Relaxed structures from a DFT study of interstitial H in amorphous In-Ga oxide (In:Ga = 3:1)

They can include metastable forms and reference structures, such as a clean host or a free molecule. Learned potentials proposed many of the starting structures, and made any amorphous part.

A periodic cell (Ga18HIn54O108, charge +1), relaxed in r2SCAN:
181
Lattice="13.2629 0 0 0 13.2629 0 0 0 13.2629" pbc="T T T"
O 4.354 10.045 0.129
O 9.036 1.225 0.199
O 1.466 1.341 0.23
Ga 7.248 1.553 0.425
O 5.22 7.486 0.386
O 10.642 8.769 0.514
O 4.02 12.689 0.818
O 0.693 4.171 0.955
In 7.351 4.821 1.02
O 7.722 9.078 1.009
O 12.32 11.73 1.048
In 11.986 5.014 1.139
O 0.958 9.305 1.089
In 2.589 10.79 1.136
O 9.449 11.403 1.146
In 3.994 6.151 1.43
In 10.291 2.261 1.472
In 9.151 7.559 1.517
O 1.992 6.753 1.603
In 5.627 9.203 1.63
O 6.349 11.39 1.641
O 2.951 2.862 1.745
O 5.503 4.801 1.839
In 11.149 10.205 1.984
O 6.546 1.347 2.125
O 10.615 6.184 2.146
O 8.627 3.571 2.181
O 1.509 12.267 2.299
In 1.689 1.285 2.387
O 11.63 3.406 2.405
In 5.249 12.947 2.514
In 0.552 7.909 2.736
In 8.108 10.713 2.665
In 4.63 3.26 2.84
In 1.414 4.695 2.809
O 7.874 6.335 2.755
O 3.538 10.292 3.036
Ga 12.97 12.286 2.952
O 13.019 0.856 3.124
O 4.643 7.667 3.05
O 9.585 9.208 3.1
O 9.786 1.345 3.332
O 11.252 11.793 3.444
O 3.491 0.503 3.544
O 3.367 4.94 3.536
O 13.224 6.033 3.525
O 12.397 9.253 3.508
In 9.566 5.122 3.576
O 6.612 9.412 3.617
In 7.808 2.253 3.72
In 6.522 7.188 4.022
O 1.052 3.049 4.058
In 2.554 11.833 4.114
Ga 10.038 12.957 4.122
In 12.208 2.447 4.242
Ga 3.506 8.672 4.164
O 8.425 12.107 4.223
O 5.666 2.454 4.388
O 1.673 8.601 4.351
O 5.6 12.202 4.496
O 0.505 11.603 4.715
In 10.711 8.845 4.819
O 11.053 4.161 4.877
O 8.308 3.997 4.961
O 5.761 5.402 5.002
O 10.074 6.788 5.05
Ga 5.897 10.387 5.025
Ga 3.927 5.363 5.241
Ga 0.236 9.757 5.241
In 4.548 0.985 5.376
In 12.209 5.885 5.478
O 4.408 9.483 5.601
O 10.855 0.215 5.716
O 7.993 1.337 5.663
O 3.49 7.1 5.703
O 12.687 7.904 5.894
O 6.95 7.677 5.994
In 7.2 12.668 5.996
In 1.477 3.224 6.148
Ga 6.942 4.596 6.144
O 11.868 10.344 6.099
O 3.075 12.025 6.061
O 2.753 1.543 6.236
H 7.424 1.908 6.227
O 12.717 2.427 6.32
O 3.419 4.157 6.493
O 0.86 5.335 6.532
In 1.482 7.446 6.499
O 9.497 9.244 6.509
O 6.94 10.648 6.517
In 9.895 4.015 6.62
In 12.336 12.28 6.743
In 8.864 7.203 6.777
O 1.415 9.556 6.777
O 5.578 0.311 6.995
In 5.117 7.795 6.996
Ga 2.353 0.075 7.155
Ga 9.805 0.62 7.235
O 6.421 3.202 7.23
O 8.257 5.244 7.327
O 11.211 5.442 7.344
In 3.113 10.454 7.512
O 8.691 12.445 7.473
Ga 8.53 10.479 7.594
O 0.624 0.092 7.758
O 9.446 2.363 7.788
O 5.358 5.957 7.955
In 11.448 9.365 7.969
In 4.598 3.852 8.201
O 11.271 0.246 8.331
In 12.643 1.961 8.347
O 1.236 3.096 8.349
O 4.669 9.346 8.324
Ga 1.335 5.124 8.495
O 2.003 6.93 8.458
O 10.041 7.575 8.514
O 3.095 12.411 8.599
O 12.557 11.122 8.671
O 7.544 9.097 8.794
In 7.717 2.994 8.929
Ga 11.598 6.359 8.909
In 5.025 0.081 9.003
O 12.592 7.963 8.975
O 9.873 10.461 8.955
O 4.165 2.002 9.175
O 6.433 11.792 9.323
O 12.992 5.132 9.385
Ga 6.047 10.006 9.41
O 2.969 4.599 9.632
O 2.002 10.198 9.57
In 0.982 12.13 9.582
O 6.78 1.307 9.832
In 6.167 6.053 9.834
Ga 8.822 8.16 9.776
In 1.189 8.216 9.927
O 6.039 3.987 9.952
In 10.99 11.978 9.953
In 2.383 2.555 10.11
O 12.132 2.217 10.341
O 8.049 6.523 10.275
O 8.989 3.487 10.532
O 1.693 0.64 10.644
In 7.668 12.897 10.726
O 11.07 6.219 10.753
O 9.685 0.152 10.957
O 4.601 6.632 11.002
O 5.299 9.533 11.018
O 12.798 12.505 11.123
Ga 3.069 5.606 11.212
In 3.316 10.514 11.183
O 4.339 12.363 11.202
O 1.377 6.394 11.251
In 10.333 2.192 11.425
In 5.618 2.442 11.366
In 12.871 4.911 11.449
O 9.514 8.589 11.364
In 9.342 5.293 11.513
O 1.06 3.345 11.658
O 13.21 8.977 11.654
O 2.773 8.535 11.783
In 0.036 1.291 11.9
O 3.632 2.296 12.004
In 11.406 7.958 11.979
O 10.81 11.03 11.957
O 7.505 11.246 11.953
Ga 4.608 8.168 12.076
In 2.99 0.266 12.424
O 6.392 0.536 12.406
In 13.067 10.893 12.541
O 1.882 11.484 12.485
O 11.029 4.078 12.552
In 8.965 10.025 12.754
O 6.845 3.205 12.948
O 3.243 4.945 12.935
In 5.672 11.753 12.864
In 1.243 7.635 13.02
O 11.53 1.271 13.062
O 12.627 6.519 13.05
O 8.562 6.076 13.236
In 10.454 12.739 13.151
Ga 2.189 3.347 13.259

A periodic cell (Ga18HIn54O108, charge +1), relaxed in HSE06:
181
Lattice="13.2629 0 0 0 13.2629 0 0 0 13.2629" pbc="T T T"
Ga 2.15 3.358 0.015
O 4.357 10.061 0.139
O 9.061 1.204 0.224
O 1.481 1.352 0.205
Ga 7.273 1.518 0.448
O 5.199 7.505 0.378
O 10.634 8.766 0.513
O 4.036 12.716 0.823
O 0.685 4.185 0.981
In 7.362 4.803 1.038
O 7.736 9.062 0.998
O 12.325 11.709 1.04
In 11.967 4.99 1.116
O 0.98 9.281 1.11
In 2.588 10.778 1.138
O 9.454 11.392 1.136
In 3.992 6.168 1.414
In 10.282 2.234 1.507
In 9.156 7.55 1.511
O 1.996 6.747 1.601
In 5.649 9.203 1.61
O 6.357 11.373 1.634
O 2.943 2.84 1.751
O 5.495 4.81 1.808
In 11.155 10.204 1.982
O 6.604 1.279 2.144
O 10.596 6.145 2.123
O 8.631 3.563 2.192
In 1.734 1.226 2.345
O 1.523 12.262 2.287
O 11.637 3.379 2.39
In 5.267 12.927 2.518
In 8.118 10.707 2.656
In 4.599 3.31 2.836
In 1.404 4.728 2.823
O 7.882 6.338 2.764
In 0.568 7.918 2.754
O 4.653 7.67 3.045
O 3.531 10.296 3.03
Ga 12.994 12.288 2.976
O 9.6 9.216 3.096
O 13.097 0.865 3.165
O 9.774 1.327 3.344
O 11.265 11.817 3.419
O 3.504 0.47 3.545
O 3.364 4.958 3.536
O 13.23 6.061 3.539
O 12.393 9.245 3.508
In 9.57 5.13 3.588
O 6.627 9.399 3.595
In 7.806 2.248 3.714
In 6.52 7.191 4.018
O 1.046 3.137 4.108
Ga 3.519 8.684 4.148
In 2.567 11.821 4.113
Ga 10.04 12.945 4.132
In 12.268 2.49 4.235
O 8.437 12.081 4.219
O 5.641 2.463 4.339
O 1.695 8.596 4.352
O 5.615 12.173 4.48
O 0.531 11.561 4.678
In 10.723 8.86 4.815
O 8.318 3.99 4.95
O 11.066 4.18 4.878
O 5.767 5.411 5.012
O 10.097 6.809 5.046
Ga 5.919 10.368 5.01
Ga 3.932 5.362 5.246
Ga 0.257 9.743 5.256
In 4.528 1.03 5.358
In 12.223 5.9 5.488
O 7.951 1.334 5.636
O 4.439 9.456 5.577
O 10.835 0.166 5.744
O 3.494 7.084 5.734
O 12.728 7.902 5.893
O 6.953 7.674 5.987
In 7.187 12.664 5.97
Ga 6.965 4.601 6.133
O 11.898 10.34 6.119
O 3.054 11.997 6.064
O 2.713 1.521 6.194
H 7.404 1.908 6.207
In 1.478 3.233 6.178
O 12.712 2.425 6.325
O 3.439 4.132 6.477
In 1.502 7.441 6.519
O 9.517 9.257 6.505
O 6.96 10.65 6.498
In 9.908 4.03 6.618
O 0.868 5.34 6.565
In 8.875 7.225 6.754
O 1.446 9.541 6.782
In 12.307 12.27 6.787
O 5.559 0.318 6.947
In 5.127 7.791 6.989
Ga 2.346 0.062 7.138
Ga 9.792 0.619 7.246
O 6.436 3.234 7.246
O 8.282 5.273 7.282
O 11.218 5.455 7.345
In 3.113 10.457 7.526
O 8.65 12.47 7.471
Ga 8.534 10.495 7.587
O 0.619 0.076 7.75
O 9.418 2.373 7.758
O 5.351 5.973 7.989
In 11.438 9.385 7.986
In 4.598 3.864 8.195
O 11.258 0.257 8.34
In 12.654 1.945 8.34
O 4.684 9.359 8.29
O 1.216 3.102 8.366
Ga 1.312 5.133 8.518
O 1.964 6.944 8.49
O 10.013 7.585 8.511
O 3.096 12.414 8.589
O 12.554 11.137 8.689
O 7.555 9.143 8.821
In 7.71 2.972 8.939
Ga 11.578 6.378 8.915
O 9.893 10.514 8.92
In 5.022 0.114 8.953
O 12.561 7.987 8.998
O 4.111 2 9.068
O 6.389 11.818 9.336
O 12.972 5.156 9.406
Ga 6.033 10.024 9.408
O 2.953 4.6 9.635
O 1.993 10.208 9.595
In 0.986 12.137 9.58
O 6.751 1.309 9.842
Ga 8.798 8.143 9.785
In 6.144 6.029 9.863
In 1.163 8.23 9.943
O 6.032 3.967 9.966
In 10.986 11.999 9.966
In 2.397 2.552 10.107
O 12.134 2.187 10.326
O 8.018 6.52 10.296
O 8.987 3.473 10.538
O 1.692 0.644 10.643
In 7.645 12.892 10.73
O 11.036 6.239 10.754
O 9.655 0.166 10.94
O 4.587 6.61 11.025
O 5.26 9.519 10.993
O 12.809 12.502 11.119
Ga 3.048 5.594 11.221
In 3.301 10.514 11.208
O 4.324 12.344 11.233
O 1.371 6.404 11.268
O 9.517 8.619 11.348
In 10.349 2.184 11.412
In 5.654 2.442 11.408
In 12.871 4.924 11.452
In 9.337 5.282 11.507
O 1.058 3.35 11.66
O 13.19 8.98 11.677
O 2.757 8.54 11.804
In 0.042 1.29 11.886
O 7.485 11.238 11.95
O 3.665 2.272 11.952
In 11.391 7.958 11.985
O 10.798 11.058 11.953
Ga 4.587 8.165 12.063
In 3.004 0.269 12.416
O 6.417 0.528 12.414
O 11.052 4.08 12.518
In 13.065 10.905 12.531
O 1.874 11.48 12.506
In 8.958 10.033 12.748
O 3.227 4.925 12.94
In 5.663 11.759 12.872
O 11.534 1.261 13.041
O 6.861 3.175 12.989
O 12.615 6.509 13.043
In 1.226 7.634 13.033
O 8.561 6.042 13.236
In 10.467 12.736 13.164

A periodic cell (Ga18HIn54O108, charge +1), relaxed in r2SCAN:
181
Lattice="13.2629 0 0 0 13.2629 0 0 0 13.2629" pbc="T T T"
O 4.348 10.041 0.116
O 1.458 1.335 0.211
O 5.205 7.449 0.346
O 8.95 1.051 0.514
O 10.661 8.753 0.49
Ga 7.196 1.539 0.555
O 3.996 12.669 0.789
O 0.733 4.156 0.93
O 7.711 9.059 0.979
O 12.306 11.73 1.014
In 7.398 4.801 1.076
In 12.01 5.023 1.134
O 0.976 9.273 1.083
In 2.575 10.776 1.112
O 9.456 11.346 1.117
In 4.009 6.092 1.413
In 10.301 2.268 1.465
In 9.166 7.556 1.49
O 2.018 6.724 1.586
In 5.627 9.175 1.589
O 6.355 11.402 1.623
O 3.013 2.799 1.714
O 5.536 4.769 1.87
In 11.158 10.186 1.959
O 10.617 6.178 2.137
O 6.314 1.507 2.224
O 8.627 3.536 2.298
O 1.492 12.24 2.275
In 1.674 1.295 2.383
O 11.668 3.411 2.36
In 5.211 12.915 2.486
In 8.115 10.692 2.633
O 7.887 6.34 2.736
In 0.568 7.889 2.726
In 4.734 3.138 2.793
In 1.427 4.66 2.797
Ga 12.949 12.272 2.922
O 4.645 7.656 3.014
O 3.564 10.307 3.017
O 13.019 0.833 3.089
O 9.586 9.184 3.074
O 10.03 1.414 3.411
O 11.239 11.765 3.42
O 3.483 0.477 3.518
O 3.395 4.851 3.499
O 13.233 6.008 3.485
O 12.4 9.233 3.488
In 9.572 5.183 3.617
O 6.611 9.399 3.599
In 8.042 2.316 3.983
O 1.026 3.006 4.013
In 6.507 7.16 3.988
Ga 3.53 8.682 4.133
In 2.493 11.783 4.09
O 8.438 12.103 4.148
Ga 10.052 12.959 4.135
In 12.121 2.386 4.215
O 1.702 8.62 4.311
O 5.626 12.221 4.48
O 5.678 2.362 4.601
O 0.487 11.567 4.706
In 10.708 8.892 4.805
O 11.029 4.162 4.878
O 5.743 5.363 4.953
O 10.109 6.832 5.049
Ga 5.935 10.411 5.002
O 8.277 4.171 5.083
Ga 3.912 5.353 5.192
Ga 0.24 9.72 5.233
In 4.455 0.675 5.406
H 5.792 2.842 5.46
In 12.225 5.873 5.452
O 4.445 9.488 5.574
O 10.958 0.164 5.689
O 8.383 1.205 5.674
O 3.506 7.101 5.67
O 12.762 7.881 5.845
O 6.982 7.532 5.983
O 3.092 12.082 6.028
In 7.273 12.745 5.98
In 1.456 3.202 6.097
O 11.885 10.299 6.121
O 2.734 1.525 6.206
O 12.703 2.426 6.278
Ga 6.873 4.915 6.352
O 3.382 4.165 6.454
O 0.856 5.32 6.503
In 1.509 7.433 6.49
O 9.492 9.271 6.504
O 6.965 10.691 6.481
In 9.858 4.059 6.649
In 8.936 7.232 6.791
O 1.457 9.555 6.751
In 12.314 12.253 6.767
O 5.63 0.304 7.012
In 5.134 7.823 6.955
Ga 9.751 0.692 7.081
Ga 2.31 0.106 7.189
O 6.35 3.312 7.154
O 11.198 5.498 7.32
O 8.286 5.325 7.493
In 3.123 10.47 7.5
O 8.729 12.441 7.492
Ga 8.536 10.52 7.59
O 0.596 0.08 7.784
O 5.46 5.92 7.819
O 9.508 2.418 7.86
In 11.438 9.379 8.013
In 4.533 3.784 8.16
O 11.206 0.274 8.292
In 12.598 1.952 8.296
O 1.21 3.082 8.314
O 4.676 9.344 8.3
O 2.022 6.899 8.442
Ga 1.325 5.093 8.455
O 10.065 7.615 8.541
O 3.081 12.387 8.577
O 12.534 11.132 8.688
In 7.674 2.932 8.841
O 7.538 9.089 8.764
Ga 11.615 6.369 8.901
In 5.015 0.059 9.004
O 4.054 1.926 9.028
O 12.624 7.963 8.951
O 9.852 10.461 8.985
O 6.434 11.78 9.324
O 12.994 5.131 9.366
Ga 6.053 9.996 9.403
O 2.969 4.567 9.592
O 2.006 10.185 9.566
In 0.97 12.109 9.601
O 6.727 1.301 9.847
In 6.198 5.989 9.751
Ga 8.808 8.178 9.777
O 5.999 3.934 9.909
In 1.214 8.191 9.916
In 10.942 12.042 9.921
In 2.361 2.526 10.078
O 12.162 2.232 10.306
O 8.016 6.561 10.314
O 8.901 3.487 10.525
O 1.684 0.618 10.646
O 11.07 6.213 10.734
In 7.646 12.902 10.732
O 4.617 6.591 10.906
O 9.64 0.207 10.992
O 5.305 9.503 11.004
O 12.764 12.533 11.109
Ga 3.084 5.568 11.175
O 1.396 6.365 11.24
In 3.321 10.485 11.188
O 4.341 12.345 11.183
In 10.351 2.246 11.311
In 5.675 2.457 11.427
In 12.881 4.896 11.43
O 9.519 8.573 11.364
In 9.327 5.296 11.489
O 1.074 3.329 11.64
O 13.217 8.969 11.643
O 2.793 8.495 11.753
In 0.014 1.29 11.901
O 3.66 2.27 11.949
O 10.778 11.061 11.92
O 7.495 11.243 11.942
In 11.42 7.94 11.962
Ga 4.629 8.1 12.011
In 2.982 0.255 12.399
O 6.392 0.546 12.469
O 11.031 4.084 12.507
In 13.026 10.9 12.499
O 1.861 11.462 12.452
In 8.965 10.018 12.726
O 3.289 4.905 12.897
In 5.664 11.744 12.852
O 11.44 1.305 13.004
O 6.907 3.185 13.007
O 12.647 6.502 13.031
In 1.265 7.615 13.009
In 10.394 12.751 13.147
Ga 2.211 3.324 13.242
O 8.584 6.039 13.247

A periodic cell (Ga18HIn54O108, charge +1), relaxed in HSE06:
181
Lattice="13.2629 0 0 0 13.2629 0 0 0 13.2629" pbc="T T T"
O 4.351 10.031 0.116
O 1.446 1.324 0.19
O 5.181 7.454 0.34
O 10.646 8.745 0.487
O 8.931 1 0.608
Ga 7.181 1.504 0.556
O 3.977 12.651 0.779
O 0.72 4.165 0.949
O 7.719 9.039 0.963
O 12.303 11.702 1.016
In 7.416 4.768 1.091
In 11.991 4.998 1.106
O 1 9.245 1.106
In 2.571 10.765 1.107
O 9.454 11.328 1.102
In 4.013 6.087 1.406
In 10.279 2.224 1.518
In 9.164 7.545 1.481
O 2.028 6.713 1.584
In 5.647 9.167 1.566
O 6.353 11.39 1.604
O 2.981 2.77 1.709
O 5.539 4.757 1.831
In 11.155 10.178 1.953
O 6.193 1.474 2.144
O 10.606 6.15 2.115
O 11.653 3.395 2.338
O 8.615 3.512 2.34
O 1.487 12.225 2.27
In 1.683 1.243 2.351
In 5.184 12.876 2.472
In 8.118 10.699 2.618
In 4.738 3.105 2.705
O 7.9 6.34 2.748
In 0.585 7.888 2.745
In 1.434 4.671 2.804
Ga 12.955 12.263 2.943
O 4.667 7.656 3.008
O 3.572 10.326 3.003
O 13.061 0.829 3.124
O 9.586 9.197 3.067
O 11.237 11.772 3.406
O 3.464 0.438 3.513
O 10.075 1.427 3.477
O 3.414 4.837 3.476
O 13.26 6.02 3.503
O 12.388 9.214 3.489
In 9.597 5.224 3.644
O 6.622 9.403 3.574
O 1.012 3.06 4.045
In 6.515 7.165 3.985
In 8.112 2.372 4.064
Ga 3.551 8.7 4.103
In 2.483 11.761 4.086
O 8.439 12.109 4.127
In 12.164 2.428 4.206
Ga 10.056 12.951 4.153
O 1.733 8.643 4.288
O 5.667 2.378 4.537
O 5.628 12.219 4.463
O 0.493 11.524 4.688
In 10.706 8.934 4.798
O 11.052 4.195 4.89
O 5.765 5.379 4.978
Ga 5.949 10.41 4.982
O 8.315 4.212 5.109
O 10.146 6.876 5.057
Ga 3.93 5.333 5.171
H 5.726 2.917 5.348
Ga 0.269 9.688 5.251
In 4.443 0.688 5.373
In 12.264 5.889 5.464
O 4.476 9.463 5.542
O 10.919 0.086 5.74
O 8.376 1.193 5.68
O 3.515 7.071 5.682
O 12.853 7.863 5.844
O 6.987 7.553 5.97
O 3.088 12.065 6.017
In 7.264 12.745 5.959
In 1.465 3.2 6.115
O 2.719 1.507 6.185
O 11.916 10.265 6.15
O 12.707 2.411 6.28
O 3.42 4.136 6.436
Ga 6.883 4.954 6.394
O 0.882 5.305 6.538
In 1.555 7.417 6.52
O 9.493 9.306 6.493
O 6.978 10.705 6.457
In 9.883 4.104 6.674
O 1.508 9.535 6.75
In 8.943 7.28 6.768
In 12.29 12.227 6.805
In 5.139 7.82 6.933
O 5.619 0.32 6.966
Ga 9.734 0.691 7.105
Ga 2.303 0.086 7.163
O 6.384 3.355 7.201
O 11.233 5.521 7.326
O 8.323 5.389 7.475
In 3.13 10.48 7.511
O 8.676 12.471 7.515
Ga 8.536 10.546 7.592
O 0.593 0.055 7.77
O 9.492 2.443 7.837
O 5.485 5.945 7.841
In 11.431 9.397 8.047
In 4.543 3.787 8.16
O 11.195 0.283 8.312
In 12.613 1.928 8.287
O 1.202 3.074 8.33
O 4.693 9.355 8.26
Ga 1.311 5.09 8.477
O 1.997 6.901 8.481
O 10.055 7.644 8.531
O 3.089 12.394 8.56
O 12.533 11.146 8.708
O 7.553 9.14 8.789
In 7.678 2.927 8.861
Ga 11.614 6.393 8.911
In 5.019 0.089 8.952
O 4.041 1.933 8.996
O 12.611 7.988 8.98
O 9.873 10.516 8.959
O 6.388 11.801 9.337
O 12.985 5.149 9.39
Ga 6.037 10.009 9.399
O 2.963 4.56 9.596
O 1.995 10.198 9.579
In 0.971 12.117 9.601
O 6.719 1.306 9.844
In 6.175 5.981 9.784
Ga 8.793 8.164 9.779
O 5.996 3.932 9.933
In 1.203 8.201 9.939
In 10.938 12.066 9.937
In 2.37 2.518 10.082
O 12.165 2.192 10.293
O 7.994 6.561 10.324
O 8.919 3.489 10.524
O 1.677 0.618 10.642
O 11.043 6.242 10.731
In 7.623 12.9 10.732
O 4.599 6.583 10.926
O 9.611 0.222 10.999
O 5.263 9.491 10.975
O 12.768 12.533 11.11
Ga 3.071 5.554 11.185
In 3.299 10.486 11.201
O 4.315 12.324 11.208
In 10.369 2.251 11.295
O 1.396 6.368 11.262
O 9.526 8.6 11.346
In 5.685 2.449 11.439
In 12.89 4.911 11.436
In 9.328 5.297 11.48
O 1.069 3.326 11.64
O 13.198 8.976 11.667
O 2.768 8.501 11.759
In 0.004 1.284 11.895
O 3.676 2.242 11.923
O 10.764 11.087 11.918
O 7.478 11.234 11.932
In 11.41 7.943 11.969
Ga 4.6 8.107 12.011
In 2.978 0.249 12.391
O 6.403 0.529 12.447
O 11.063 4.096 12.463
In 13.013 10.913 12.494
O 1.842 11.449 12.464
In 8.954 10.019 12.717
In 5.649 11.737 12.843
O 3.277 4.879 12.901
O 11.408 1.303 12.997
O 6.93 3.156 13.012
O 12.637 6.497 13.027
In 1.253 7.611 13.026
In 10.369 12.752 13.145
Ga 2.174 3.327 13.252
O 8.589 5.997 13.252

A periodic cell (Ga18HIn54O108, charge -1), relaxed in r2SCAN:
181
Lattice="13.2629 0 0 0 13.2629 0 0 0 13.2629" pbc="T T T"
Ga 2.01 3.377 0.018
O 8.514 6.062 0.006
O 9.164 1.292 0.125
O 4.33 10.01 0.077
O 1.513 1.343 0.154
O 5.157 7.495 0.45
O 10.605 8.804 0.49
Ga 7.381 1.461 0.566
O 0.577 4.354 0.791
O 3.989 12.644 0.807
O 12.291 11.721 0.927
O 7.684 9.107 0.979
In 7.374 4.795 1.141
O 0.956 9.293 1.093
In 2.577 10.781 1.115
O 9.435 11.439 1.105
In 11.927 5.138 1.198
In 10.389 2.312 1.442
H 4.988 1.763 1.488
In 3.983 6.11 1.509
In 9.098 7.606 1.509
O 1.998 6.752 1.586
In 5.576 9.228 1.667
O 6.274 11.379 1.663
O 2.601 3.001 1.831
O 5.495 4.778 1.885
In 11.174 10.229 1.954
O 10.551 6.262 2.187
O 7.155 0.922 2.298
In 1.748 1.113 2.281
O 8.7 3.556 2.262
O 1.472 12.139 2.332
O 11.729 3.449 2.378
In 4.566 3.088 2.648
In 8.083 10.741 2.619
In 5.303 13.113 2.558
In 0.565 7.906 2.737
In 1.344 4.612 2.766
O 7.86 6.338 2.779
O 3.558 10.236 2.998
O 4.623 7.609 3.103
O 9.593 9.229 3.058
O 13.151 0.837 3.204
Ga 13.036 12.265 3.163
O 10.113 1.388 3.35
O 3.452 0.513 3.419
O 13.172 6.03 3.431
O 11.287 11.797 3.401
O 3.341 4.888 3.501
O 12.413 9.258 3.506
In 9.547 5.153 3.616
O 6.639 9.345 3.599
In 7.951 2.181 3.853
In 6.515 7.189 4.05
Ga 3.501 8.676 4.143
In 2.744 11.908 4.109
Ga 10.039 12.955 4.125
In 12.103 2.377 4.239
O 0.831 3.226 4.201
O 8.505 11.987 4.218
O 5.741 2.449 4.279
O 1.688 8.551 4.37
O 5.612 12.084 4.418
In 10.696 8.86 4.792
O 0.578 11.581 4.8
O 11.028 4.18 4.866
O 8.34 3.987 5.01
Ga 5.922 10.352 4.998
O 5.775 5.426 5.058
O 10.062 6.803 5.058
Ga 3.933 5.31 5.171
Ga 0.276 9.719 5.263
In 12.236 5.841 5.447
O 8.371 1.123 5.599
O 4.452 9.387 5.576
O 10.97 0.154 5.667
O 3.48 6.985 5.795
O 12.728 7.834 5.871
In 7.118 12.744 5.906
O 2.69 1.488 6.038
In 4.739 2.001 6.034
O 6.977 7.646 6.03
Ga 6.975 4.573 6.136
O 11.887 10.287 6.082
O 3.033 11.871 6.091
In 1.389 3.16 6.186
O 12.55 2.487 6.378
O 3.586 3.962 6.391
In 1.494 7.386 6.533
O 9.496 9.229 6.505
O 6.916 10.681 6.496
O 0.888 5.285 6.586
In 9.944 3.972 6.656
In 12.367 12.254 6.724
In 8.881 7.169 6.795
O 1.406 9.473 6.822
O 5.518 0.353 6.958
Ga 9.698 0.633 7.034
In 5.129 7.786 6.992
Ga 2.439 0.049 7.061
O 6.253 3.257 7.224
O 11.212 5.466 7.342
O 8.246 5.182 7.378
Ga 8.514 10.519 7.532
O 8.638 12.431 7.452
In 3.087 10.409 7.554
O 0.672 0.101 7.698
O 9.439 2.362 7.842
In 11.429 9.357 7.959
O 5.328 6.051 8.12
O 11.191 0.222 8.245
In 12.55 1.905 8.345
In 4.549 4.071 8.339
O 4.667 9.334 8.316
O 1.178 3.092 8.359
Ga 1.241 5.09 8.547
O 1.951 6.882 8.52
O 10.021 7.563 8.528
O 12.556 11.12 8.631
O 3.107 12.424 8.584
O 4.03 2.023 8.744
O 7.52 9.099 8.778
In 7.685 2.982 8.894
Ga 11.565 6.352 8.941
O 9.853 10.443 8.928
In 5.013 0.118 8.981
O 12.562 7.958 8.995
O 6.404 11.803 9.303
Ga 6.037 10.013 9.405
O 12.928 5.116 9.462
In 0.992 12.144 9.509
O 1.993 10.199 9.562
O 2.92 4.594 9.677
Ga 8.8 8.196 9.763
O 6.707 1.323 9.861
In 1.173 8.209 9.948
In 10.943 12.016 9.872
In 2.438 2.494 10.035
O 6.034 3.993 10.014
In 6.165 6.091 9.994
O 12.07 2.196 10.331
O 8.064 6.537 10.297
O 1.716 0.615 10.608
O 8.906 3.473 10.572
In 7.643 12.877 10.711
O 11.024 6.227 10.78
O 9.642 0.162 10.911
O 5.266 9.463 10.979
O 12.788 12.516 11.033
O 4.558 6.591 11.126
In 3.325 10.514 11.165
O 4.384 12.344 11.186
Ga 3.033 5.55 11.293
O 1.352 6.348 11.319
In 10.282 2.175 11.449
O 9.473 8.615 11.357
In 5.781 2.45 11.52
In 12.849 4.903 11.543
O 1.067 3.305 11.597
In 9.319 5.278 11.551
O 13.191 8.982 11.627
In 0.05 1.273 11.818
O 3.764 2.19 11.778
O 2.72 8.534 11.754
O 10.777 11.056 11.872
O 7.441 11.199 11.901
In 11.366 7.997 11.954
Ga 4.551 8.19 12.139
In 3.044 0.257 12.378
In 13.058 10.913 12.449
O 1.877 11.482 12.447
O 6.497 0.515 12.493
O 10.985 4.084 12.584
In 8.953 10.07 12.734
In 5.67 11.757 12.908
O 11.616 1.273 13.037
O 3.247 4.812 12.968
In 1.21 7.64 13.034
O 6.948 3.137 13.114
O 12.555 6.6 13.059
In 10.545 12.736 13.152
